Relaxed point defects in SMg3Se2 (P-3m1)

Each is one defect in a periodic cell, named by the atoms that it adds and removes. Nearby atoms may have rearranged, and its site needn't be the most stable one. Unless it was free, the lattice is the bulk crystal's, which may come from another functional.

Mg in place of one Se atom (Mg28S9Se17, charge +2), loosely relaxed in r2SCAN+rVV10:
54
Lattice="-11.3856 0 0 -5.6928 -9.8602 0 -5.6928 3.2867 9.2994" pbc="T T T"
S -15.186 -6.573 0.024
S -7.586 -6.574 0.025
S -5.694 -3.277 0.018
S -11.386 -0.001 0.024
S -7.585 -0.006 0.013
S -3.802 -0.006 0.011
Mg -11.383 -4.392 1.304
Mg -13.279 -7.671 1.464
Mg -9.493 -7.671 1.464
Mg -5.693 -7.666 1.48
Mg -7.581 -4.373 1.467
Mg -3.805 -4.373 1.467
Mg -9.481 -1.102 1.466
Mg -5.694 -1.097 1.51
Mg -1.905 -1.103 1.465
Se -13.2 -5.422 2.94
Se -9.566 -5.425 2.943
Se -11.385 -2.305 2.941
Se -11.385 -8.747 3.063
Se -7.603 -2.198 3.076
Se -3.783 -2.197 3.075
Se -17.077 -5.543 3.201
Se -13.224 1.124 3.197
Se -9.546 1.125 3.195
Mg -14.848 -6.374 4.481
Mg -7.918 -6.379 4.487
Mg -11.388 -0.405 4.472
Mg -11.385 -6.565 4.638
Mg -13.282 -3.289 4.648
Mg -9.49 -3.29 4.647
Mg -17.078 -3.266 4.671
Mg -7.565 -0.011 4.667
Mg -3.821 -0.012 4.669
Mg -17.071 -7.7 5.718
Se -13.32 -7.651 6.24
Se -18.973 -4.424 6.245
Se -15.183 -4.424 6.244
Se -11.385 -4.378 6.215
Se -13.246 -1.063 6.245
Se -9.528 -1.06 6.244
Se -15.147 2.207 6.243
Se -17.08 -1.099 6.254
Mg -18.991 -2.2 7.822
Mg -15.166 -2.2 7.82
Mg -17.079 1.107 7.824
Mg -20.898 -5.465 7.854
Mg -13.26 -5.464 7.852
Mg -17.079 -5.404 7.929
Mg -11.387 -2.21 7.853
Mg -13.356 1.058 7.941
Mg -9.415 1.058 7.942
S -17.078 -3.286 9.263
S -15.183 -0.006 9.268
S -7.588 -0.006 9.267

Mg in place of one Se atom (Mg28S9Se17, charge +4), relaxed in r2SCAN+rVV10:
54
Lattice="-11.3856 0 0 -5.6928 -9.8602 0 -5.6928 3.2867 9.2994" pbc="T T T"
S -9.549 -3.287 0.032
S -3.793 0.004 0.036
S -11.383 -6.544 0.051
S -5.711 -3.275 0.065
S -7.551 -6.586 0.162
Mg -5.621 -7.678 1.391
Mg -13.183 -7.641 1.426
Mg -11.365 -4.399 1.402
Mg -7.665 -4.345 1.445
Mg -9.469 -1.145 1.44
Mg -9.473 -7.663 1.489
Mg -3.749 -4.349 1.45
Mg -5.696 -1.084 1.526
Mg -1.885 -1.12 1.462
Se -14.984 -8.804 2.732
Se -13.179 -5.418 2.935
Se -11.365 -2.334 2.918
Se -9.49 -5.479 3.012
Se -11.305 -8.747 3.081
Se -7.571 -2.253 3.097
Se -15.162 -2.225 3.126
Se -13.103 1.047 3.384
Se -16.953 -5.801 3.541
Mg -16.506 -8.208 4.524
Mg -9.482 -3.316 4.595
Mg -7.593 0.035 4.566
Mg -11.347 -6.565 4.663
Mg -7.873 -6.409 4.668
Mg -14.696 -6.048 4.713
Mg -13.333 -3.371 4.658
Mg -17.093 -3.252 4.731
Mg -11.933 -0.813 4.673
Mg -3.897 -0.026 4.741
Se -9.856 -0.507 6.036
Se -13.399 -7.606 6.201
Se -11.383 -4.297 6.205
Se -19.005 -4.338 6.293
Se -5.841 -1.051 6.271
Se -15.153 2.193 6.294
Se -15.223 -4.318 6.425
Se -13.484 -1.169 6.483
Mg -17.114 1.13 7.833
Mg -20.899 -5.452 7.857
Mg -13.239 -5.425 7.9
Mg -18.954 -2.195 7.902
Mg -15.313 -2.169 7.933
Mg -11.423 -2.162 7.895
Mg -17.096 -5.312 7.989
Mg -13.434 1.015 8.008
Mg -9.388 1.101 8.059
S -9.5 -3.177 9.243
S -13.179 3.239 9.184
S -11.414 -6.576 9.283
S -7.589 -0.004 9.277

Mg in place of one Se atom (Mg28S9Se17, charge -2), loosely relaxed in r2SCAN+rVV10:
54
Lattice="-11.3856 0 0 -5.6928 -9.8602 0 -5.6928 3.2867 9.2994" pbc="T T T"
S -11.391 -6.577 0.001
S -5.7 -3.382 0.135
S -7.651 0.003 0.092
S -3.744 -0.006 0.082
Mg -9.499 -7.685 1.445
Mg -13.273 -7.675 1.454
Mg -5.693 -7.657 1.45
Mg -11.38 -4.399 1.454
Mg -7.636 -4.383 1.454
Mg -3.759 -4.383 1.457
Mg -9.496 -1.072 1.476
Mg -5.693 -1.093 1.468
Mg -1.895 -1.086 1.463
Se -7.629 -8.753 2.949
Se -5.697 -5.369 2.896
Se -15.14 -8.746 2.955
Se -11.383 -2.207 3.033
Se -13.273 -5.471 3.066
Se -9.499 -5.487 3.064
Se -7.584 -2.185 3.069
Se -3.804 -2.182 3.073
Se -5.693 1.092 3.097
Mg -18.823 -6.524 4.503
Mg -15.316 -6.493 4.49
Mg -15.119 0.011 4.647
Mg -11.385 0.009 4.57
Mg -7.658 0.011 4.647
Mg -11.389 -6.605 4.69
Mg -17.083 -3.303 4.669
Mg -13.3 -3.279 4.689
Mg -9.478 -3.296 4.674
Se -11.391 -4.42 6.229
Se -15.167 -4.312 6.241
Se -7.619 -4.337 6.222
Se -9.452 -1.18 6.229
Se -13.295 -1.148 6.221
Se -5.696 -1.054 6.229
Mg -11.349 2.136 6.193
Se -15.069 2.196 6.224
Se -7.714 2.191 6.227
Mg -17.086 -5.574 7.821
Mg -20.832 -5.484 7.82
Mg -13.34 -5.481 7.815
Mg -18.978 -2.216 7.774
Mg -15.159 -2.178 7.772
Mg -11.386 -2.162 7.797
Mg -5.695 1.137 7.763
Mg -9.602 1.029 7.973
Mg -13.145 1.096 7.97
S -11.384 -6.584 9.25
S -13.276 -3.292 9.267
S -9.498 -3.288 9.273
S -18.966 -0.001 9.292
S -15.186 -0.004 9.283

Mg in place of one Se atom (Mg28S9Se17, charge +3, atomic moments summing to 0.3 μB), loosely relaxed in r2SCAN+rVV10:
54
Lattice="-11.3856 0 0 -5.6928 -9.8602 0 -5.6928 3.2867 9.2994" pbc="T T T"
S -5.693 -3.263 0.007
S -15.192 -6.574 0.064
S -7.579 -6.575 0.065
S -11.386 0.002 0.057
Mg -11.384 -4.388 1.294
Mg -7.613 -4.351 1.447
Mg -3.772 -4.351 1.447
Mg -13.259 -7.665 1.457
Mg -9.513 -7.664 1.455
Mg -5.692 -7.672 1.453
Mg -9.476 -1.123 1.461
Mg -5.693 -1.094 1.515
Mg -1.909 -1.125 1.459
Se -13.189 -5.415 2.919
Se -9.578 -5.417 2.922
Se -11.385 -2.318 2.92
Se -11.385 -8.746 3.069
Se -15.171 -2.203 3.084
Se -7.6 -2.204 3.084
Se -17.077 -5.577 3.298
Se -13.21 1.121 3.261
Se -9.559 1.121 3.255
Mg -11.385 -6.57 4.638
Mg -14.715 -6.297 4.57
Mg -8.052 -6.302 4.573
Mg -13.285 -3.288 4.647
Mg -9.486 -3.289 4.647
Mg -11.388 -0.563 4.567
Mg -17.078 -3.253 4.706
Mg -15.219 -0.02 4.693
Mg -7.554 -0.019 4.691
Mg -17.074 -7.694 4.852
Se -11.385 -4.379 6.212
Se -18.982 -4.413 6.284
Se -15.174 -4.411 6.283
Se -17.08 -1.095 6.271
Se -13.252 -1.074 6.278
Se -9.522 -1.071 6.275
Se -15.156 2.207 6.269
Se -7.617 2.208 6.266
Mg -18.998 -2.199 7.844
Mg -15.161 -2.199 7.844
Mg -17.079 1.119 7.841
Mg -20.912 -5.461 7.879
Mg -13.245 -5.46 7.878
Mg -17.078 -5.373 7.934
Mg -11.385 -2.226 7.879
Mg -13.375 1.048 7.933
Mg -9.397 1.049 7.932
S -17.079 -3.276 9.276
S -15.19 -0.003 9.275
S -7.581 -0.003 9.273
S -13.265 3.274 9.297
S -9.506 3.274 9.296

Mg in place of one Se atom (Mg28S9Se17, charge -1, atomic moments summing to 0.3 μB), relaxed in r2SCAN+rVV10:
54
Lattice="-11.3856 0 0 -5.6928 -9.8602 0 -5.6928 3.2867 9.2994" pbc="T T T"
S -11.387 -6.567 0.002
S -13.29 -9.832 0.065
S -9.482 -9.833 0.068
S -5.695 -3.372 0.126
Mg -5.694 -7.653 1.434
Mg -11.381 -4.398 1.436
Mg -9.484 -1.083 1.448
Mg -13.286 -7.678 1.467
Mg -9.486 -7.68 1.466
Mg -7.617 -4.382 1.459
Mg -3.77 -4.384 1.459
Mg -5.693 -1.1 1.492
Mg -1.902 -1.087 1.452
Se -5.694 -5.388 2.909
Se -15.182 -8.785 2.977
Se -7.59 -8.783 2.978
Se -11.381 -2.225 3.021
Se -11.388 -8.757 3.095
Se -13.283 -5.481 3.058
Se -9.486 -5.486 3.057
Se -7.604 -2.181 3.075
Se -3.787 -2.185 3.076
Mg -15.281 -6.497 4.472
Mg -7.483 -6.511 4.483
Mg -11.39 -0.066 4.524
Mg -5.696 -3.296 4.643
Mg -15.134 0.013 4.646
Mg -7.64 0.015 4.645
Mg -11.387 -6.6 4.696
Mg -13.293 -3.286 4.683
Mg -9.479 -3.293 4.681
Se -18.971 -4.363 6.235
Se -15.188 -4.353 6.235
Se -11.387 -4.408 6.241
Se -13.275 -1.118 6.22
Se -9.494 -1.122 6.222
Se -5.695 -1.063 6.222
Mg -11.363 2.147 6.195
Se -15.066 2.196 6.228
Se -7.714 2.195 6.232
Mg -20.834 -5.485 7.822
Mg -13.331 -5.482 7.822
Mg -18.981 -2.198 7.772
Mg -15.171 -2.188 7.77
Mg -11.388 -2.172 7.826
Mg -5.693 1.13 7.763
Mg -17.078 -5.483 7.886
Mg -9.578 1.041 7.992
Mg -13.181 1.059 7.977
S -11.387 -6.586 9.252
S -13.293 -3.29 9.267
S -9.479 -3.291 9.266
S -15.166 -0.003 9.278
S -7.6 -0.002 9.281

One Se vacancy (Mg72S24Se47, charge +2), relaxed in r2SCAN+rVV10:
143
Lattice="5.6928 9.8602 -9.2994 5.6928 9.8602 9.2994 11.3856 -6.5735 -9.2994" pbc="T T T"
Se 15.224 4.405 -15.47
Mg 15.014 6.67 -14.093
Mg 13.276 3.289 -13.939
Se 13.292 -1.082 -12.36
Se 15.232 2.284 -12.36
Se 18.924 8.673 -12.361
Se 11.392 2.2 -12.342
Se 13.386 5.48 -12.349
Se 15.231 8.677 -12.349
Mg 11.382 -2.191 -10.769
Mg 13.274 1.082 -10.767
Mg 11.362 4.378 -10.755
Mg 9.486 7.665 -10.771
Mg 13.274 7.675 -10.755
Mg 18.985 10.971 -10.768
Mg 15.011 4.287 -10.602
Mg 17.077 7.865 -10.602
S 17.076 3.346 -9.362
S 18.924 6.548 -9.362
S 15.223 6.55 -9.35
S 11.384 -0.017 -9.278
S 15.185 0.027 -9.313
S 9.474 3.273 -9.292
S 7.591 6.56 -9.312
S 11.394 6.563 -9.294
S 20.853 9.844 -9.313
S 5.693 9.854 -9.29
S 9.485 9.863 -9.29
S 13.297 9.859 -9.295
S 13.229 3.253 -9.248
S 17.082 9.925 -9.248
Mg 7.598 8.752 -7.851
Mg 11.389 -4.384 -7.846
Mg 9.487 -1.093 -7.844
Mg 13.287 -1.086 -7.846
Mg 7.585 2.176 -7.825
Mg 11.345 2.169 -7.792
Mg 15.169 2.171 -7.795
Mg 9.479 5.466 -7.824
Mg 13.256 5.479 -7.79
Mg 17.074 5.481 -7.813
Mg 11.384 8.766 -7.825
Mg 15.166 8.788 -7.791
Mg 18.987 8.785 -7.795
Mg 20.867 12.044 -7.846
Mg 13.29 12.066 -7.825
Mg 17.078 12.098 -7.792
Se 7.539 -2.161 -6.277
Se 5.69 7.591 -6.299
Se 11.388 -2.239 -6.17
Se 9.48 1.066 -6.221
Se 13.275 1.072 -6.221
Se 7.586 4.362 -6.244
Se 11.371 4.375 -6.222
Se 15.173 4.38 -6.245
Se 9.475 7.671 -6.24
Se 13.282 7.67 -6.242
Se 17.076 7.678 -6.245
Se 7.557 10.975 -6.183
Se 11.379 10.967 -6.241
Se 15.181 10.972 -6.223
Se 18.992 10.975 -6.22
Se 17.101 14.266 -6.221
Mg 5.695 9.652 -4.816
Mg 7.773 13.25 -4.816
Mg 5.692 3.283 -4.653
Mg 7.597 6.55 -4.664
Mg 9.5 9.855 -4.662
Mg 11.41 13.153 -4.664
Mg 7.576 0.013 -4.638
Mg 11.382 0.006 -4.64
Mg 9.483 3.281 -4.649
Mg 13.278 3.287 -4.646
Mg 3.787 6.561 -4.649
Mg 11.382 6.57 -4.648
Mg 15.181 6.574 -4.645
Mg 13.285 9.866 -4.648
Mg 17.076 9.866 -4.645
Mg 15.183 13.156 -4.65
Se 5.705 -1.102 -3.058
Se 3.798 2.195 -3.061
Se 7.604 2.179 -3.057
Se 15.173 2.178 -3.06
Se 5.696 5.491 -3.077
Se 9.474 5.49 -3.065
Se 13.282 5.479 -3.06
Se 17.078 5.479 -3.059
Se 11.373 8.772 -3.063
Se 15.18 8.767 -3.06
Se 7.539 8.853 -3.071
Se 9.386 12.053 -3.07
Se 13.265 12.059 -3.065
Se 11.378 15.329 -3.078
Se 15.2 15.334 -3.057
Se 11.384 2.182 -3.043
Mg 1.899 1.096 -1.477
Mg 5.696 1.1 -1.472
Mg 9.481 1.12 -1.456
Mg 3.803 4.386 -1.475
Mg 7.596 4.386 -1.473
Mg 11.387 4.391 -1.468
Mg 15.181 4.387 -1.47
Mg 5.692 7.669 -1.478
Mg 9.501 7.655 -1.481
Mg 13.284 7.67 -1.472
Mg 11.405 10.953 -1.482
Mg 15.175 10.952 -1.468
Mg 9.49 14.244 -1.479
Mg 13.284 14.238 -1.473
Mg 11.387 17.522 -1.475
Mg 7.746 10.867 -1.323
S 1.903 3.29 0.01
S 5.707 3.294 -0.014
S 9.494 3.307 0.007
S 13.298 3.298 0.021
S 7.597 6.607 -0.016
S 11.387 6.575 -0.003
S 15.184 6.573 0.018
S 9.528 9.838 0.028
S 13.283 9.86 -0.003
S 11.362 13.125 -0.016
Mg 3.811 2.192 1.449
Mg 5.742 5.505 1.432
Mg 11.387 15.282 1.432
Mg 9.499 5.491 1.474
Mg 13.281 5.477 1.455
Mg 7.596 8.755 1.5
Mg 11.377 8.77 1.465
Mg 9.5 12.052 1.5
Se 3.862 4.425 3
Se 5.694 7.683 3.047
Se 7.589 10.958 3.047
Se 9.477 14.234 3.047
Se 7.606 4.398 3.055
Se 9.488 7.671 3.069
Se 11.385 10.955 3.068
Mg 7.595 6.577 4.648
Mg 5.696 9.865 4.649
Mg 7.589 13.143 4.649
Mg 3.803 6.588 4.65
Mg 11.369 6.581 4.662
Mg 9.486 9.862 4.652
Se 7.589 8.762 6.239

One S vacancy (Mg72S23Se48, charge +2), relaxed in r2SCAN+rVV10:
143
Lattice="5.6928 9.8602 -9.2994 5.6928 9.8602 9.2994 11.3856 -6.5735 -9.2994" pbc="T T T"
Se 15.222 4.359 -15.625
Mg 17.071 3.291 -13.952
Mg 15.172 -0.01 -13.939
Mg 13.267 3.288 -13.934
Mg 15.171 6.587 -13.934
Mg 18.98 6.586 -13.939
Se 15.176 2.191 -12.382
Se 13.288 5.476 -12.374
Se 17.076 5.483 -12.382
Se 13.279 -1.114 -12.348
Se 11.376 2.186 -12.349
Se 15.181 8.776 -12.349
Se 18.99 8.778 -12.348
Mg 11.387 -2.183 -10.764
Mg 13.281 1.099 -10.773
Mg 11.387 4.376 -10.775
Mg 15.183 4.381 -10.773
Mg 9.502 7.661 -10.787
Mg 13.29 7.671 -10.775
Mg 17.074 7.67 -10.772
Mg 18.969 10.952 -10.764
S 11.388 -0.008 -9.281
S 9.482 3.289 -9.303
S 13.288 3.286 -9.299
S 7.562 6.622 -9.31
S 11.381 6.576 -9.305
S 15.184 6.57 -9.299
S 9.432 9.861 -9.31
S 13.278 9.865 -9.303
S 17.086 9.863 -9.281
Mg 9.471 -1.053 -7.812
Mg 13.302 -1.062 -7.823
Mg 7.591 2.198 -7.827
Mg 11.393 2.195 -7.821
Mg 15.186 2.199 -7.821
Mg 9.52 5.448 -7.84
Mg 13.292 5.473 -7.825
Mg 17.074 5.469 -7.821
Mg 18.955 8.731 -7.822
Mg 11.427 8.752 -7.84
Mg 15.181 8.756 -7.821
Mg 13.278 12.048 -7.827
Mg 17.033 12.045 -7.812
Mg 11.381 -4.119 -7.677
Mg 7.8 8.644 -7.705
Mg 20.642 11.923 -7.677
Se 7.604 4.415 -6.258
Se 5.689 7.729 -6.34
Se 7.536 10.93 -6.339
Se 11.364 10.927 -6.258
Se 7.599 -2.19 -6.234
Se 11.387 -2.095 -6.172
Se 9.491 1.121 -6.229
Se 13.3 1.11 -6.211
Se 11.396 4.379 -6.239
Se 15.188 4.378 -6.209
Se 9.549 7.634 -6.2
Se 17.075 7.647 -6.211
Se 13.291 7.662 -6.239
Se 15.16 10.94 -6.229
Se 18.893 10.906 -6.172
Se 17.082 14.234 -6.234
Mg 5.748 3.316 -4.698
Mg 13.286 3.286 -4.655
Mg 15.183 6.571 -4.655
Mg 11.387 13.085 -4.698
Mg 5.692 -3.286 -4.65
Mg 7.596 0.01 -4.65
Mg 11.383 0.063 -4.601
Mg 9.498 3.305 -4.65
Mg 7.587 6.577 -4.644
Mg 11.385 6.574 -4.65
Mg 13.272 9.842 -4.649
Mg 17.023 9.831 -4.601
Mg 9.484 9.862 -4.644
Mg 15.175 13.137 -4.65
Se 5.688 -1.087 -3.065
Se 3.877 2.242 -3.127
Se 7.61 2.207 -3.07
Se 5.695 5.501 -3.088
Se 9.479 5.486 -3.06
Se 13.221 5.514 -3.099
Se 7.583 8.769 -3.09
Se 11.375 8.769 -3.06
Se 9.47 12.038 -3.088
Se 13.279 12.027 -3.07
Se 11.383 15.242 -3.127
Se 15.171 15.338 -3.065
Se 11.406 2.22 -3.041
Se 15.234 2.218 -2.96
Se 17.082 5.418 -2.959
Se 15.167 8.733 -3.041
Mg 2.128 1.224 -1.622
Mg 14.97 4.504 -1.594
Mg 11.389 17.266 -1.622
Mg 5.737 1.103 -1.487
Mg 9.492 1.1 -1.472
Mg 3.815 4.417 -1.477
Mg 7.589 4.392 -1.478
Mg 11.343 4.396 -1.459
Mg 5.696 7.679 -1.478
Mg 9.478 7.675 -1.475
Mg 13.25 7.7 -1.459
Mg 7.584 10.948 -1.478
Mg 11.377 10.953 -1.478
Mg 15.179 10.95 -1.472
Mg 9.468 14.209 -1.477
Mg 13.299 14.201 -1.487
S 1.868 3.236 0
S 5.684 3.285 -0.018
S 9.492 3.283 0.004
S 13.338 3.287 0.01
S 15.208 6.526 0.011
S 3.796 6.576 0
S 7.587 6.578 -0.001
S 11.389 6.571 0.005
S 5.692 9.861 0
S 9.482 9.862 -0.001
S 13.288 9.859 0.004
S 7.589 13.146 0
S 11.382 13.156 -0.018
S 9.517 16.486 0
Mg 3.801 2.196 1.465
Mg 5.696 5.477 1.473
Mg 9.48 5.476 1.476
Mg 13.268 5.486 1.488
Mg 7.587 8.766 1.474
Mg 11.383 8.772 1.476
Mg 9.49 12.049 1.473
Mg 11.384 15.331 1.465
Se 3.781 4.37 3.049
Se 7.589 4.372 3.05
Se 11.394 10.962 3.05
Se 9.491 14.262 3.049
Se 5.694 7.664 3.083
Se 9.483 7.672 3.075
Se 7.594 10.957 3.083
Mg 3.79 6.562 4.64
Mg 7.599 6.561 4.634
Mg 9.503 9.859 4.634
Mg 7.598 13.157 4.64
Mg 5.699 9.856 4.653
Se 7.548 8.789 6.325

One Mg vacancy (Mg71S24Se48, charge -2), relaxed in r2SCAN+rVV10:
143
Lattice="5.6928 9.8602 -9.2994 5.6928 9.8602 9.2994 11.3856 -6.5735 -9.2994" pbc="T T T"
Se 15.14 4.355 -15.497
Mg 13.316 3.301 -13.975
Mg 17.079 3.332 -14.015
Mg 15.226 6.545 -14.02
Mg 18.936 6.548 -14.015
Mg 11.397 6.568 -13.95
Mg 15.17 0.004 -13.943
Se 13.272 -1.09 -12.374
Se 11.398 2.203 -12.369
Se 13.288 5.49 -12.352
Se 15.172 8.753 -12.352
Se 15.192 2.184 -12.349
Se 17.081 5.475 -12.34
Se 18.987 8.756 -12.349
Mg 13.296 1.084 -10.774
Mg 11.398 4.387 -10.777
Mg 15.181 4.378 -10.782
Mg 9.477 7.676 -10.763
Mg 13.285 7.667 -10.774
Mg 17.081 7.67 -10.781
Mg 18.991 10.949 -10.774
Mg 11.387 -2.254 -10.68
S 11.389 0.007 -9.309
S 9.498 3.283 -9.307
S 13.285 3.289 -9.301
S 7.61 6.55 -9.291
S 11.389 6.575 -9.296
S 15.183 6.571 -9.295
S 9.496 9.854 -9.296
S 13.282 9.854 -9.296
S 17.076 9.855 -9.3
Mg 9.527 -1.177 -7.828
Mg 13.248 -1.177 -7.823
Mg 7.593 2.184 -7.832
Mg 11.387 2.171 -7.827
Mg 15.183 2.186 -7.828
Mg 9.484 5.474 -7.828
Mg 13.285 5.474 -7.829
Mg 17.08 5.476 -7.827
Mg 7.54 8.833 -7.819
Mg 11.374 8.77 -7.817
Mg 15.184 8.763 -7.828
Mg 18.98 8.762 -7.828
Mg 13.283 12.054 -7.828
Mg 17.095 12.058 -7.827
Mg 20.925 12.12 -7.823
Se 9.473 1.097 -6.25
Se 13.296 1.099 -6.255
Se 18.978 10.94 -6.255
Se 17.069 14.252 -6.251
Se 7.576 -2.185 -6.234
Se 11.387 -2.147 -6.199
Se 7.585 4.374 -6.232
Se 11.386 4.371 -6.248
Se 15.187 4.385 -6.239
Se 5.693 7.646 -6.223
Se 9.49 7.647 -6.242
Se 13.285 7.666 -6.241
Se 17.077 7.66 -6.238
Se 7.635 10.928 -6.192
Se 11.404 10.962 -6.242
Se 15.189 10.96 -6.247
Mg 7.599 -0.009 -4.651
Mg 11.388 -0.039 -4.677
Mg 9.488 3.271 -4.658
Mg 13.285 3.274 -4.655
Mg 11.385 6.565 -4.651
Mg 9.461 9.875 -4.67
Mg 13.289 9.863 -4.651
Mg 17.089 9.864 -4.654
Mg 15.193 13.153 -4.658
Mg 15.171 0.005 -4.643
Mg 5.684 3.274 -4.643
Mg 7.592 6.577 -4.647
Mg 15.178 6.574 -4.634
Mg 11.382 13.142 -4.648
Se 5.693 -1.097 -3.057
Se 3.795 2.173 -3.07
Se 7.589 2.182 -3.062
Se 11.381 2.172 -3.07
Se 15.17 2.196 -3.075
Se 5.691 5.465 -3.058
Se 9.485 5.464 -3.064
Se 13.278 5.459 -3.084
Se 17.078 5.477 -3.059
Se 11.381 8.766 -3.069
Se 15.193 8.777 -3.083
Se 13.293 12.06 -3.064
Se 11.395 15.344 -3.058
Se 15.187 15.342 -3.062
Se 7.582 8.75 -3.043
Se 9.495 12.064 -3.044
Mg 5.681 1.1 -1.464
Mg 9.489 1.081 -1.478
Mg 3.79 4.378 -1.466
Mg 7.589 4.373 -1.465
Mg 11.4 4.381 -1.476
Mg 5.687 7.666 -1.468
Mg 9.485 7.663 -1.473
Mg 13.287 7.666 -1.48
Mg 15.187 10.942 -1.475
Mg 7.595 10.952 -1.482
Mg 11.388 10.96 -1.474
Mg 9.487 14.247 -1.468
Mg 13.29 14.248 -1.465
Mg 11.386 17.534 -1.466
Mg 1.843 1.126 -1.374
Mg 15.235 4.411 -1.381
S 2.005 3.346 -0.059
S 15.073 6.635 -0.067
S 11.387 19.596 -0.059
S 5.722 3.28 0.007
S 9.496 3.277 -0.008
S 13.278 3.278 -0.01
S 3.809 6.593 0.01
S 7.587 6.569 0.008
S 11.358 6.57 -0.004
S 5.698 9.865 0.007
S 9.485 9.861 0.004
S 13.271 9.884 -0.004
S 7.588 13.138 0.007
S 11.387 13.15 0.007
S 9.476 16.41 0.01
Mg 3.709 2.198 1.481
Mg 5.686 5.471 1.47
Mg 9.494 5.477 1.467
Mg 13.372 5.482 1.471
Mg 7.59 8.764 1.476
Mg 11.395 8.757 1.459
Mg 9.487 12.049 1.476
Mg 11.386 15.345 1.47
Se 3.813 4.391 3.076
Se 7.593 4.389 3.068
Se 5.699 7.67 3.066
Se 9.491 7.671 3.059
Se 11.384 10.95 3.059
Se 7.587 10.957 3.066
Se 9.488 14.234 3.066
Mg 7.595 6.585 4.657
Mg 5.693 9.855 4.668
Mg 9.488 9.859 4.655
Mg 7.594 13.148 4.668
Se 7.605 8.772 6.23
